Relaxed structures: FePt on amorphous SiO2

The learned potential PET-MAD made the oxide and the electrode by melting and quenching. DFT then relaxed the atoms toward forces of 0.1 eV/Å.

A periodic stack of oxide and electrode (Fe45O68Pt45Si34), relaxed in r2SCAN:
192
Lattice="10.5 0 0 0 10.5 0 0 0 27.1836" pbc="T T T"
O 5.012 4.267 0.015
Si 0.047 5.878 0.178
O 0.675 1.581 0.382
Si 10.263 2.932 0.608
O 3.908 7.827 0.631
O 6.556 9.537 0.655
O 0.317 4.424 0.856
O 0.2 9.514 0.919
O 10.089 6.953 1.301
Si 4.983 4.931 1.479
O 6.26 6.005 1.611
O 3.504 5.549 1.744
O 9.296 2.688 1.889
Si 3.292 7.163 1.966
Si 0.289 8.264 1.965
O 1.814 7.765 2.232
Si 6.786 9.901 2.19
O 5.729 0.642 2.419
O 8.307 10.415 2.44
O 5.583 4.081 2.779
Si 6.731 5.277 3.032
O 8.261 4.766 3.153
O 6.568 8.619 3.178
Si 9.042 3.352 3.349
O 4.16 7.492 3.267
O 10.052 8.739 3.345
Si 9.278 10.141 3.726
Si 5.096 0.865 3.877
O 10.474 0.731 3.984
Si 5.538 7.697 4.077
O 3.659 1.59 4.168
O 8.108 2.419 4.241
O 10.431 3.352 4.235
O 6.37 6.288 4.234
O 4.735 9.847 4.334
O 6.165 1.348 4.943
O 8.291 10.323 5.029
Si 0.125 1.947 5.074
Si 7.775 1.372 5.463
Si 3.059 1.286 5.67
O 5.05 7.921 5.675
O 1.584 1.911 5.779
Si 4.515 9.442 5.891
O 3.033 10.165 6.088
O 9.47 1.716 6.238
O 4.144 1.922 6.715
O 5.506 10.196 6.943
O 7.11 1.764 7.004
Si 5.509 1.304 7.457
Pt 1.24 6.705 8.075
Fe 9.693 1.339 8.243
Pt 9.662 8.793 8.392
Pt 5.389 3.686 8.56
Pt 2.881 4.712 8.73
Pt 5.024 6.589 8.68
Pt 2.768 8.717 8.685
Pt 9.76 3.862 8.757
Fe 7.666 2.39 8.873
Fe 9.534 6.344 8.905
Pt 1.479 2.45 8.995
Pt 7.396 5.206 9.006
Pt 7.698 10.411 9.192
Pt 5.219 9.299 9.365
Fe 3.38 0.523 9.496
Fe 5.539 1.357 9.727
Pt 0.83 10.457 9.733
Pt 7.585 7.679 9.887
Fe 3.747 2.728 10.051
Fe 0.774 5.333 10.154
Fe 2.665 6.715 10.193
Fe 0.325 7.767 10.308
Fe 9.345 1.335 10.452
Fe 4.469 5.287 10.662
Fe 9.276 9.482 10.897
Fe 5.813 3.446 11.016
Pt 8.367 3.735 11.043
Fe 5.099 7.442 11.045
Fe 0.334 2.821 11.157
Fe 9.334 6.117 11.179
Fe 2.264 1.477 11.26
Fe 4.329 0.042 11.428
Fe 6.638 5.676 11.444
Pt 2.38 8.906 11.391
Pt 7.179 1.39 11.702
Pt 2.518 4.096 11.711
Pt 6.623 9.27 11.793
Fe 1.17 6.632 12.082
Fe 0.212 0.576 12.217
Fe 4.302 2.181 12.296
Fe 3.458 6.685 12.386
Fe 8.592 7.744 12.421
Fe 0.118 4.658 12.453
Fe 0.119 8.639 12.601
Fe 4.317 8.694 13.037
Fe 6.939 3.406 13.109
Pt 4.759 4.673 13.068
Fe 9.289 2.637 13.153
Pt 8.648 10.262 13.282
Pt 2.616 0.127 13.392
Pt 8.445 5.322 13.433
Pt 1.267 2.474 13.524
Pt 6.356 7.236 13.506
Pt 5.472 0.355 13.638
Fe 2.176 8.079 13.815
Pt 2.157 5.237 14.127
Pt 10.481 6.769 14.358
Fe 7.472 1.62 14.529
Fe 5.417 2.695 14.587
Pt 0.352 9.881 14.711
Fe 10.399 4.09 14.842
Fe 8.416 8.202 14.768
Pt 4.136 6.986 15.054
Fe 9.93 1.751 15.204
Pt 6.336 4.974 15.155
Pt 3.227 1.94 15.263
Fe 8.306 3.489 15.307
Fe 3.827 9.614 15.348
Fe 3.96 4.334 15.492
Fe 5.964 8.829 15.635
Fe 7.748 10.159 15.618
Fe 5.705 0.728 15.982
Fe 8.348 6.33 15.95
Fe 10.195 8.046 16.449
Pt 1.791 6.749 16.568
Pt 1.684 4.078 16.708
Fe 10.105 5.468 16.675
Pt 1.726 9.378 16.936
Pt 1.304 1.508 16.98
Fe 9.88 3.178 16.958
Pt 7.76 1.731 17.121
Pt 5.239 2.987 17.122
Pt 9.713 10.397 17.144
Pt 6.136 6.617 17.177
Pt 7.998 8.362 17.361
Pt 3.756 0.58 17.532
Pt 7.71 4.38 17.532
Pt 4.16 8.367 17.468
Pt 3.883 5.435 17.611
Pt 6.218 10.116 18.016
O 8.047 4.217 19.908
O 10.465 5.494 20.248
O 10.496 2.754 20.265
Si 9.627 4.107 20.515
O 1.22 0.314 21.246
O 1.229 7.952 21.302
Si 0.307 1.679 21.489
Si 7.471 4.498 21.485
Si 0.671 6.385 21.475
O 8.357 8.51 21.617
O 9.32 0.942 21.67
O 7.371 6.097 21.679
O 6.155 3.751 22.03
O 8.951 4.01 22.043
O 1.817 5.324 21.967
Si 1.117 9.405 22.121
Si 8.809 9.975 22.251
Si 8.413 7.09 22.449
O 9.94 6.557 22.493
O 1.089 2.715 22.572
O 3.61 3.482 22.855
O 10.197 9.476 22.947
Si 2.062 4.024 22.95
O 7.413 10.311 22.961
Si 5.172 3.209 23.241
O 2.164 9.567 23.344
O 5.546 1.633 23.486
O 8.001 7.011 24.007
Si 6.831 0.817 24.06
O 8.06 1.829 24.433
O 1.814 4.755 24.415
O 5.502 3.96 24.621
O 1.292 7.516 24.594
Si 1.74 9.087 24.847
Si 2.021 6.174 25.209
O 3.596 6.534 25.392
O 6.565 10.439 25.39
Si 8.13 6.641 25.584
O 0.687 10.078 25.613
O 3.075 9.103 25.746
O 5.534 8.148 25.8
Si 8.351 2.038 26.014
O 7.046 5.496 25.976
Si 6.178 4.134 26.08
O 9.526 5.999 26.107
Si 4.024 7.879 26.213
O 8.013 8.13 26.245
Si 6.718 9.107 26.318
O 9.507 3.099 26.354
O 6.99 2.782 26.535
O 8.953 0.625 26.649
O 1.507 6.164 26.74
Si 0.019 0.174 26.989

A periodic stack of oxide and electrode (Fe45O68Pt45Si34), relaxed in r2SCAN:
192
Lattice="10.5 0 0 0 10.5 0 0 0 25.0212" pbc="T T T"
Si 6.376 5.454 0.174
Si 3.617 6.579 0.296
O 8.758 3.242 0.363
O 2.756 5.241 0.679
O 5.133 6.287 0.72
O 7.747 0.104 0.84
Si 3.818 0.876 0.804
Si 0.122 7.736 0.798
O 5.163 10.432 0.758
O 0.402 6.146 0.916
O 9.003 7.904 0.856
O 3.175 7.879 1.119
O 2.539 10.452 1.136
O 0.695 3.47 1.163
O 7.544 5.623 1.287
Si 1.349 4.952 1.432
Si 9.702 2.98 1.653
Si 8.169 6.977 1.894
Si 2.441 9.055 1.925
O 3.913 2.024 1.954
O 0.877 8.593 1.973
O 9.557 1.418 2.17
Si 8.063 0.719 2.3
O 7.111 1.997 2.546
O 6.973 7.822 2.574
O 9.223 3.956 2.849
O 1.459 4.98 3.05
O 9.303 6.684 2.999
O 5.397 3.842 3.3
O 3.219 9.368 3.337
Si 4.215 2.661 3.429
O 7.715 10.142 3.489
O 3.214 6.871 3.776
Si 6.513 2.737 3.853
Si 7.085 8.686 3.938
O 2.834 3.05 4.175
Si 3.9 8.282 4.345
O 5.261 1.757 4.368
Si 1.638 4.118 4.417
Si 9.195 3.968 4.471
O 5.514 8.595 4.524
Si 9.428 6.918 4.584
O 7.772 3.183 4.801
O 0.212 3.414 4.846
O 0.491 7.319 4.895
O 8.223 7.995 4.918
Si 2.064 6.835 5.012
O 9.088 5.434 5.174
O 2.017 5.28 5.505
O 2.956 8.073 5.733
Pt 6.017 8.955 7.41
Pt 6.081 3.543 7.608
Pt 10.472 4.307 7.94
Pt 3.934 7.46 8.068
Pt 0.895 10.475 8.084
Pt 3.771 10.148 8.227
Fe 6.098 1.04 8.253
Pt 8.419 2.331 8.28
Pt 3.59 2.26 8.445
Pt 8.216 10.083 8.359
Pt 3.832 4.869 8.497
Fe 8.109 4.792 8.647
Pt 1.5 6.276 8.839
Pt 7.72 7.374 8.767
Fe 0.94 2.272 8.965
Fe 6.11 5.519 9.149
Fe 2.101 8.64 9.233
Pt 10.174 8.417 9.273
Fe 9.692 5.95 9.734
Fe 6.08 9.561 9.709
Fe 1.917 3.88 9.795
Fe 5.593 2.983 9.858
Fe 5.263 7.476 10.037
Pt 9.789 0.806 10.147
Fe 9.643 3.578 10.1
Fe 4.824 0.86 10.236
Fe 7.216 1.159 10.222
Pt 2.168 0.622 10.398
Fe 7.315 4.085 10.548
Fe 3.751 9.231 10.65
Fe 8.04 9.185 10.825
Pt 2.954 6.816 11.025
Fe 0.901 5.19 11.178
Pt 4.932 4.997 11.258
Fe 1.352 8.869 11.339
Pt 7.17 6.611 11.366
Pt 3.403 2.822 11.488
Pt 9.812 7.47 11.727
Pt 0.747 2.485 11.88
Pt 8.555 2.354 12.078
Pt 5.722 8.966 12.107
Pt 5.893 2.065 12.195
Pt 9.133 4.924 12.222
Fe 7.469 0.128 12.418
Fe 4.002 0.371 12.372
Pt 9.908 10.25 12.595
Fe 1.845 0.099 12.832
Fe 1.454 6.579 12.986
Pt 3.191 8.531 13.133
Pt 6.721 4.391 13.264
Pt 3.251 4.817 13.395
Pt 5.18 6.749 13.4
Pt 7.958 8.257 13.511
Fe 0.732 8.501 13.776
Pt 0.635 4.439 13.875
Pt 2.447 2.287 13.989
Fe 9.752 6.58 14.046
Pt 5.833 0.183 14.267
Pt 9.892 2.076 14.404
Fe 4.99 2.789 14.503
Fe 8.362 0.021 14.637
Fe 7.329 2.286 14.646
Fe 3.318 0.075 14.723
Fe 0.936 0.069 14.883
Fe 8.63 4.589 14.907
Fe 7.043 6.302 14.944
Fe 5.15 4.963 15.083
Fe 4.649 8.531 15.211
Fe 3.434 6.564 15.269
Fe 9.685 8.888 15.302
Fe 1.075 6.552 15.372
Fe 2.275 8.707 15.473
Fe 2.473 4.17 15.811
Pt 7.048 8.661 16.043
Fe 3.537 2.07 16.184
Fe 1.272 2.201 16.218
Fe 5.884 2.515 16.447
Pt 9.033 6.654 16.419
Fe 7.331 0.672 16.502
Fe 6.856 4.742 16.543
Pt 0.128 4.41 16.591
Fe 5.404 6.723 16.595
Pt 8.462 2.841 16.738
Pt 4.888 0.078 16.789
Fe 2.171 0.164 16.772
Pt 9.951 0.466 16.779
Pt 0.697 8.408 17.237
Pt 4.412 4.406 17.31
Pt 2.201 6.033 17.473
Pt 3.576 8.297 17.467
O 7.321 0.024 19.11
O 9.195 1.892 19.434
O 1.602 2.162 19.566
O 6.435 7.642 19.557
O 4.216 2.894 19.827
O 6.772 2.695 19.902
Si 7.735 1.399 19.99
O 1.283 6.045 20.037
Si 6.829 9.173 19.965
Si 0.081 2.248 20.194
O 5.605 5.13 20.284
Si 2.862 2.46 20.589
Si 5.537 3.52 20.551
O 10.417 3.778 20.78
Si 6.275 6.528 20.8
Si 1.149 4.775 21.134
O 5.788 9.876 21.057
O 7.982 8.978 21.153
O 0.158 1.097 21.306
Si 1.453 7.11 21.318
O 2.945 7.686 21.297
O 2.414 3.808 21.393
O 7.714 6.06 21.414
O 7.735 0.992 21.59
O 3.197 1.257 21.62
O 0.477 8.341 21.681
O 5.388 7.314 21.926
Si 7.118 10.047 22.067
O 5.36 3.259 22.162
O 1.141 5.861 22.365
Si 3.993 7.927 22.508
Si 0.088 0.869 22.879
Si 8.294 6.131 22.934
Si 3.08 0.459 23.028
O 7.746 3.257 22.964
O 3.826 9.5 22.976
Si 10.171 8.574 23.082
O 8.965 7.551 23.155
O 9.605 10.107 23.185
O 1.51 0.306 23.364
O 9.386 4.999 23.415
O 10.199 2.31 23.505
Si 6.247 3.026 23.495
O 6.793 9.683 23.602
O 3.575 6.971 23.749
Si 9.091 3.451 23.814
O 6.978 6.096 23.854
O 6.247 1.555 24.102
O 3.617 1.37 24.281
O 0.618 8.282 24.374
O 5.88 3.977 24.758
Si 6.485 0.171 24.865

A periodic stack of oxide and electrode (Fe45O68Pt45Si34), relaxed in r2SCAN:
192
Lattice="10.5 0 0 0 10.5 0 0 0 27.0524" pbc="T T T"
O 5.979 6.976 0.099
O 4.431 4.809 0.358
Si 2.631 7.984 0.514
Si 4.31 3.258 0.8
O 5.835 2.711 0.921
O 8.518 3.413 0.93
Si 9.868 4.334 1.04
O 6.25 9.524 0.963
Si 4.987 6.157 1.065
O 3.729 7.132 1.346
O 0.717 3.511 1.395
O 1.992 9.063 1.52
Si 7.269 2.687 1.691
O 7.671 1.129 1.889
O 1.572 1.155 1.971
O 3.342 3.171 2.106
O 9.593 5.403 2.222
Si 6.941 10.222 2.238
Si 1.783 2.716 2.318
O 5.854 5.733 2.369
Si 1.509 10.166 2.586
O 8.003 9.154 2.813
O 0.009 9.782 3
O 6.976 3.424 3.113
O 5.794 0.042 3.335
Si 6.499 4.897 3.603
Si 9.331 8.965 3.714
Si 9.4 5.847 3.763
O 1.506 3.051 3.875
O 9.711 7.419 3.877
O 2.452 10.203 3.894
O 7.843 5.601 4.191
O 3.961 7.096 4.258
O 5.3 4.777 4.708
O 10.492 5.078 4.69
Si 5.751 0.045 4.955
Si 1.246 4.121 5.049
O 9.898 1.585 5.068
Si 4.053 5.704 5.162
O 9.033 9.579 5.182
O 2.638 4.946 5.292
O 4.334 0.726 5.407
O 5.66 8.967 5.422
Si 2.876 10.474 5.417
O 7.104 0.794 5.486
Si 4.345 8.032 5.568
Si 8.718 0.593 5.654
O 3.115 8.979 6.046
O 1.687 0.72 6.243
O 0.867 3.269 6.414
O 4.47 6.659 6.487
Si 0.288 1.681 6.556
O 9.292 0.929 7.164
Fe 1.801 0.916 8.304
Pt 4.013 2.694 8.329
Fe 1.567 3.272 8.473
Pt 2.443 8.461 8.643
Pt 4.654 6.851 8.888
Pt 6.159 9.132 8.944
Pt 4.103 0.19 9.031
Pt 8.029 0.604 9.037
Pt 10.45 9.509 9.046
Fe 3.314 4.853 9.053
Pt 5.965 4.453 9.153
Fe 1.391 6.015 9.252
Pt 9.587 6.959 9.444
Pt 10.007 4.299 9.598
Fe 7.046 6.991 9.552
Fe 5.923 1.973 9.78
Pt 10.425 1.696 9.94
Fe 7.976 2.818 10.079
Fe 2.431 1.986 10.246
Fe 8.25 9 10.269
Fe 1.968 10.242 10.272
Fe 1.752 4.154 10.56
Fe 1.206 7.92 10.633
Fe 6.554 0.01 10.948
Pt 7.861 5.147 10.924
Pt 4.034 8.77 11.035
Pt 4.217 3.667 11.114
Fe 5.481 6.052 11.055
Pt 2.982 6.259 11.195
Fe 0.369 5.894 11.377
Fe 8.512 1.037 11.537
Fe 6.523 8.096 11.459
Pt 4.414 0.952 11.661
Pt 10.321 9.763 11.718
Pt 8.962 7.513 12.146
Pt 6.522 2.694 12.158
Fe 1.065 2.8 12.174
Pt 9.214 3.278 12.311
Pt 1.923 0.58 12.592
Fe 7.808 9.694 12.632
Fe 4.701 7.199 12.866
Fe 5.484 9.477 13.059
Pt 1.912 4.982 13.242
Pt 6.979 6.244 13.185
Fe 10.128 1.161 13.31
Pt 0.922 7.467 13.344
Pt 3.167 2.693 13.412
Pt 3.052 8.954 13.539
Pt 4.904 4.688 13.61
Fe 7.976 1.538 13.79
Pt 9.646 5.451 13.757
Pt 5.252 1.348 14.226
Pt 9.601 9.165 14.324
Pt 7.499 3.934 14.555
Pt 0.585 3.112 14.75
Fe 3.505 6.555 14.758
Pt 5.831 7.739 15.024
Pt 7.096 10.078 14.991
Fe 1.404 10.381 15.043
Fe 3.07 4.054 15.482
Fe 1.503 5.883 15.513
Fe 4.399 9.79 15.477
Fe 2.956 1.525 15.603
Fe 7.95 6.427 15.578
Fe 1.993 8.236 15.613
Pt 9.53 0.971 15.665
Fe 10.176 7.177 15.676
Fe 5.328 3.36 15.849
Fe 7.047 1.878 15.991
Fe 9.404 4.673 16.088
Fe 5.075 5.522 16.072
Fe 8.23 8.593 16.621
Fe 0.165 9.221 16.641
Fe 4.887 1.161 16.715
Fe 7.273 4.684 16.932
Fe 6.004 9.326 17.109
Pt 4.003 7.666 17.198
Pt 2.666 10.044 17.214
Pt 1.081 1.645 17.268
Pt 1.008 4.216 17.309
Fe 3.145 5.303 17.347
Fe 3.481 2.943 17.401
Fe 6.567 7.074 17.355
Pt 8.898 2.739 17.56
Fe 7.055 0.532 17.75
Pt 1.296 7.01 17.662
Pt 9.008 6.487 17.778
Pt 9.307 0.013 18.149
Pt 6.06 2.799 18.163
Pt 5.273 5.317 18.472
O 9.591 7.162 19.929
O 0.033 1.823 20.568
O 10.012 4.581 20.815
O 0.73 9.567 20.848
Si 10.148 8.332 21.019
Si 9.471 6.048 21.195
Si 9.894 3.071 21.426
Si 0.641 0.603 21.495
O 8.773 9.001 21.546
O 8.343 2.743 21.643
O 7.977 5.946 21.816
O 1.97 1.314 22.143
O 10.449 7.07 22.076
O 5.772 2.613 22.266
O 2.825 6.617 22.415
O 7.397 0.399 22.528
O 5.627 7.109 22.546
Si 7.261 1.989 22.557
O 10.077 0.415 22.719
O 0.201 3.111 22.847
Si 8.723 10.029 22.788
O 2.616 4.008 22.861
Si 6.92 6.233 23.022
Si 1.738 2.647 23.101
Si 4.151 7.187 23.224
O 6.282 4.889 23.616
Si 2.586 5.462 23.597
Si 5.886 3.357 23.749
O 3.881 8.684 23.756
O 7.263 2.528 24.122
O 7.707 6.941 24.23
O 8.744 9.331 24.217
O 3.933 6.02 24.394
O 2.105 2.187 24.607
O 4.62 3.062 24.667
O 1.366 5.499 24.664
O 4.058 0.475 25.002
Si 8.677 7.948 25.03
O 10.131 7.319 25.233
Si 4.226 9.389 25.17
Si 3.572 1.977 25.259
O 5.763 9.039 25.516
Si 0.573 6.201 25.906
O 3.284 8.815 26.343
O 8.078 8.307 26.488
O 10.166 5.107 26.696
O 3.5 2.323 26.819
Si 6.511 8.462 26.827
O 1.55 6.939 26.963

A periodic stack of oxide and electrode (Fe45O68Pt45Si34), relaxed in r2SCAN:
192
Lattice="10.5 0 0 0 10.5 0 0 0 27.541" pbc="T T T"
O 5.342 2.075 0.15
O 8.418 9.083 0.78
Si 9.778 8.21 0.92
O 3.231 0.892 1.122
Si 6.909 9.547 1.078
Si 5.895 1.932 1.652
O 9.892 6.793 1.74
O 0.23 9.186 1.749
O 6.708 0.541 1.778
O 6.411 8.366 2.039
O 6.499 3.365 2.217
O 1.069 0.989 2.321
O 2.036 6.609 2.345
O 4.227 4.987 2.464
Si 2.662 1.352 2.615
O 4.559 2.21 2.7
Si 0.493 6.284 2.832
Si 0.151 10.32 2.863
Si 5.115 3.769 3.05
O 0.397 4.691 3.098
Si 3.408 6.247 3.14
O 9.171 0.37 3.337
O 2.229 2.817 3.277
O 4.436 7.473 3.334
Si 5.962 7.982 3.511
O 3.131 0.283 3.791
Si 0.894 3.434 3.997
O 0.159 7.001 4.248
O 0.785 9.68 4.205
O 10.039 2.595 4.317
O 6.9 6.866 4.264
O 6.14 9.324 4.414
O 5.311 4.031 4.606
O 2.926 5.888 4.625
Si 9.061 1.343 4.66
O 7.509 1.752 5.025
Si 3.479 0.206 5.366
O 4.611 1.385 5.511
O 1.497 3.836 5.464
Si 10.466 7.048 5.848
Si 0.559 10.012 5.753
O 9.797 0.532 5.898
Si 2.348 5.13 5.914
Si 7.267 6.731 5.862
Si 6.175 1.595 6.019
Si 5.858 9.327 6.027
O 4.213 9.381 6.007
O 8.885 6.628 6.113
O 2.015 0.21 6.249
Si 5.319 4.331 6.207
O 0.212 8.567 6.413
O 6.439 5.473 6.453
O 1.163 6.125 6.529
O 6.608 8.027 6.612
O 6.472 0.157 6.728
O 3.771 4.705 6.672
O 5.979 2.979 6.854
Fe 2.001 0.24 8.576
Pt 2.54 8.164 8.591
Pt 0.093 5.618 9.316
Pt 8.331 7.47 9.309
Pt 4.206 10.076 9.287
Fe 8.132 5.133 9.355
Pt 0.017 8.886 9.422
Pt 3.061 5.601 9.466
Pt 1.597 3.326 9.723
Pt 4.369 3.261 9.722
Pt 6.162 1.12 9.845
Fe 6.839 3.504 10.07
Pt 5.801 5.948 10.087
Pt 6.318 8.845 10.093
Pt 0.274 0.949 10.173
Pt 9.402 3.25 10.259
Fe 2.803 1.298 10.564
Fe 2.149 9.627 10.612
Fe 8.329 0.998 10.737
Fe 1.505 7.232 10.659
Fe 3.894 7.691 10.663
Fe 8.636 9.41 11.048
Fe 9.634 6.887 11.35
Fe 7.889 5.149 11.475
Fe 0.497 4.798 11.613
Fe 7.297 7.333 11.749
Fe 3.132 3.685 11.847
Fe 5.43 4.185 11.803
Fe 2.864 5.894 11.931
Fe 0.399 8.849 11.884
Pt 4.864 1.764 12.077
Fe 1.322 2.428 12.102
Pt 4.7 9.616 12.119
Pt 7.495 2.824 12.413
Fe 2.603 8.241 12.496
Pt 9.898 0.484 12.749
Pt 7.16 0.133 12.817
Fe 0.909 6.756 12.813
Pt 2.219 0.208 12.901
Fe 4.565 7.115 12.87
Fe 9.874 3.199 12.988
Pt 8.932 8.403 13.385
Pt 9.361 5.566 13.51
Pt 6.442 5.655 13.511
Fe 4.13 4.867 13.736
Fe 6.289 8.344 13.73
Pt 1.679 4.414 13.787
Fe 3.25 2.383 13.887
Fe 5.647 3.154 14.126
Fe 0.776 1.906 14.316
Fe 2.846 6.72 14.366
Pt 0.981 8.638 14.445
Fe 3.959 8.794 14.352
Pt 5.048 0.574 14.608
Pt 8.671 1.804 14.692
Pt 7.817 4.293 15.294
Fe 5.056 6.992 15.326
Fe 10.203 0.001 15.423
Fe 10.257 3.718 15.37
Pt 7.747 7.088 15.35
Pt 7.584 9.845 15.441
Pt 2.475 0.457 15.658
Pt 0.661 6.163 15.708
Fe 4.198 2.686 15.939
Fe 2.041 3.021 15.901
Fe 5.411 4.702 15.88
Fe 3.135 4.963 15.939
Pt 6.62 2.066 16.293
Fe 5.236 9.051 16.257
Pt 2.602 8.262 16.486
Fe 0.356 1.732 16.64
Pt 9.834 8.288 16.763
Fe 8.791 0.778 17.095
Fe 8.953 3.168 17.174
Fe 6.362 6.235 17.337
Pt 8.873 5.75 17.37
Fe 2.538 6.036 17.5
Fe 7.418 8.288 17.454
Fe 6.927 4.166 17.714
Pt 0.728 4.292 17.698
Pt 0.994 9.986 17.994
Pt 3.753 10.256 17.979
Pt 6.344 10.37 18.01
Pt 4.52 7.548 18.131
Pt 2.3 2.048 18.213
Pt 4.52 4.765 18.188
Pt 4.864 2.179 18.352
Fe 8.851 9.815 18.452
Pt 10.197 2.014 18.942
Pt 7.535 2.151 18.983
O 8.382 10.299 20.171
Si 0.931 9.595 20.261
O 0.717 0.635 20.881
O 2.371 9.095 20.862
O 7.643 7.881 20.953
O 10.241 8.719 21.037
Si 8.665 9.142 21.244
O 3.253 6.654 21.405
O 5.011 8.534 21.405
O 5.79 5.997 21.563
Si 3.417 8.248 21.715
Si 6.284 7.546 21.757
O 1.451 2.852 21.974
O 3.736 4.196 22.103
Si 4.317 5.696 22.188
Si 0.945 1.35 22.291
O 8.322 9.625 22.778
Si 2.359 3.83 22.882
O 1.906 0.514 23.348
O 10.169 1.26 23.345
O 1.529 5.17 23.308
O 6.621 7.76 23.34
O 3.158 8.419 23.321
O 4.391 6.162 23.757
Si 7.441 8.991 23.991
O 2.728 3.069 24.261
Si 0.674 0.535 24.455
Si 3.651 7.411 24.5
O 10.465 6.787 24.704
O 6.35 9.977 24.714
Si 1.227 5.762 24.799
O 0.309 9.562 24.991
O 8.454 8.45 25.136
O 2.436 6.717 25.32
Si 10.023 8.191 25.411
O 0.933 1.639 25.63
Si 1.879 2.98 25.637
O 4.518 8.267 25.56
O 1.097 4.423 25.766
Si 5.251 9.674 25.885
O 4.139 0.353 26.138
O 2.95 2.716 26.814
O 10.3 7.938 26.977
Si 3.872 1.477 27.29
O 6.05 9.53 27.277
